Relaxed structures: CaCoS2O8

In CaCoS2O8, every Co atom was replaced by Mn or Fe. Each began in the structure of CaCoS2O8, and the atoms and the lattice relaxed within its symmetry.

CaCoS2O8 (C2/m), spin-polarized, relaxed in B3LYP:
{"group": "C2/m", "cell": {"a": 8.198, "b": 5.277, "c": 7.178, "beta": 92.29}, "sites": [["Ca", "2a", 0, 0, 0], ["Co", "2c", 0, 0, 0.5], ["O", "4i", 0.2276, 0.5, 0.0905], ["O", "4i", 0.2409, 0, 0.5692], ["O", "8j", 0.0404, 0.269, 0.2738], ["S", "4i", 0.1457, 0.5, 0.2685]]}

CaMnS2O8 (C2/m), spin-polarized, relaxed in PBEsol:
{"group": "C2/m", "cell": {"a": 8.15, "b": 5.294, "c": 7.158, "beta": 91.89}, "sites": [["Ca", "2a", 0, 0, 0], ["Mn", "2c", 0, 0, 0.5], ["O", "4i", 0.2269, 0.5, 0.0848], ["O", "4i", 0.2477, 0, 0.5711], ["O", "8j", 0.0338, 0.2688, 0.2676], ["S", "4i", 0.1411, 0.5, 0.2631]]}

CaMnS2O8 (C2/m), spin-polarized, relaxed in r2SCAN:
{"group": "C2/m", "cell": {"a": 8.121, "b": 5.303, "c": 7.188, "beta": 91.87}, "sites": [["Ca", "2a", 0, 0, 0], ["Mn", "2c", 0, 0, 0.5], ["O", "4i", 0.224, 0.5, 0.0865], ["O", "4i", 0.2488, 0.5, 0.4274], ["O", "8j", 0.0313, 0.2704, 0.2675], ["S", "4i", 0.1382, 0.5, 0.2631]]}

CaMnS2O8 (C2/m), spin-polarized, relaxed in B3LYP:
{"group": "C2/m", "cell": {"a": 8.33, "b": 5.338, "c": 7.289, "beta": 91.53}, "sites": [["Ca", "2a", 0, 0, 0], ["Mn", "2c", 0, 0, 0.5], ["O", "4i", 0.2316, 0.5, 0.0877], ["O", "4i", 0.2445, 0, 0.5782], ["O", "8j", 0.0424, 0.2718, 0.2663], ["S", "4i", 0.1466, 0.5, 0.2614]]}

CaFeS2O8 (C2/m), spin-polarized, relaxed in PBEsol:
{"group": "C2/m", "cell": {"a": 8.115, "b": 5.304, "c": 6.971, "beta": 92.57}, "sites": [["Ca", "2a", 0, 0, 0], ["Fe", "2c", 0, 0, 0.5], ["O", "4i", 0.2267, 0.5, 0.0865], ["O", "4i", 0.2442, 0, 0.5597], ["O", "8j", 0.0351, 0.2687, 0.2736], ["S", "4i", 0.1424, 0.5, 0.2695]]}

CaFeS2O8 (C2/m), spin-polarized, relaxed in r2SCAN:
{"group": "C2/m", "cell": {"a": 8.077, "b": 5.31, "c": 7.044, "beta": 92.97}, "sites": [["Ca", "2a", 0, 0, 0], ["Fe", "2c", 0, 0, 0.5], ["O", "4i", 0.2242, 0.5, 0.0886], ["O", "4i", 0.2459, 0, 0.5632], ["O", "8j", 0.0334, 0.2703, 0.2721], ["S", "4i", 0.1401, 0.5, 0.2682]]}

CaFeS2O8 (C2/m), spin-polarized, relaxed in B3LYP:
{"group": "C2/m", "cell": {"a": 8.271, "b": 5.336, "c": 7.19, "beta": 92.61}, "sites": [["Ca", "2a", 0, 0, 0], ["Fe", "2c", 0, 0, 0.5], ["O", "4i", 0.2312, 0.5, 0.0892], ["O", "4i", 0.2392, 0, 0.5718], ["O", "8j", 0.044, 0.2715, 0.2698], ["S", "4i", 0.148, 0.5, 0.265]]}

CaMnS2O8 (C2/m), held on the lattice of CaCoS2O8, spin-polarized, relaxed in HSE06:
{"group": "C2/m", "cell": {"a": 8.106, "b": 5.239, "c": 7.127, "beta": 92.4}, "sites": [["Ca", "2a", 0, 0, 0], ["Mn", "2c", 0, 0, 0.5], ["O", "4i", 0.223, 0.5, 0.0859], ["O", "4i", 0.2479, 0.5, 0.4279], ["O", "8j", 0.0308, 0.2698, 0.266], ["S", "4i", 0.1377, 0.5, 0.2622]]}

CaMnS2O8 (C2/m), held on the lattice of CaCoS2O8, spin-polarized, relaxed in PBEsol:
{"group": "C2/m", "cell": {"a": 7.995, "b": 5.241, "c": 7.025, "beta": 93.05}, "sites": [["Ca", "2a", 0, 0, 0], ["Mn", "2c", 0, 0, 0.5], ["O", "4i", 0.2199, 0.5, 0.0832], ["O", "4i", 0.2464, 0.5, 0.4351], ["O", "8j", 0.0241, 0.2677, 0.2667], ["S", "4i", 0.1339, 0.5, 0.2635]]}

CaMnS2O8 (C2/m), held on the lattice of CaCoS2O8, spin-polarized, relaxed in r2SCAN:
{"group": "C2/m", "cell": {"a": 7.987, "b": 5.239, "c": 7.073, "beta": 92.99}, "sites": [["Ca", "2a", 0, 0, 0], ["Mn", "2c", 0, 0, 0.5], ["O", "4i", 0.2176, 0.5, 0.0851], ["O", "4i", 0.2437, 0.5, 0.4327], ["O", "8j", 0.0227, 0.2689, 0.2665], ["S", "4i", 0.1317, 0.5, 0.2634]]}

CaMnS2O8 (C2/m), held on the lattice of CaCoS2O8, spin-polarized, relaxed in B3LYP:
{"group": "C2/m", "cell": {"a": 8.199, "b": 5.278, "c": 7.178, "beta": 92.31}, "sites": [["Ca", "2a", 0, 0, 0], ["Mn", "2c", 0, 0, 0.5], ["O", "4i", 0.226, 0.5, 0.0859], ["O", "4i", 0.249, 0, 0.5739], ["O", "8j", 0.035, 0.2703, 0.2656], ["S", "4i", 0.141, 0.5, 0.2615]]}
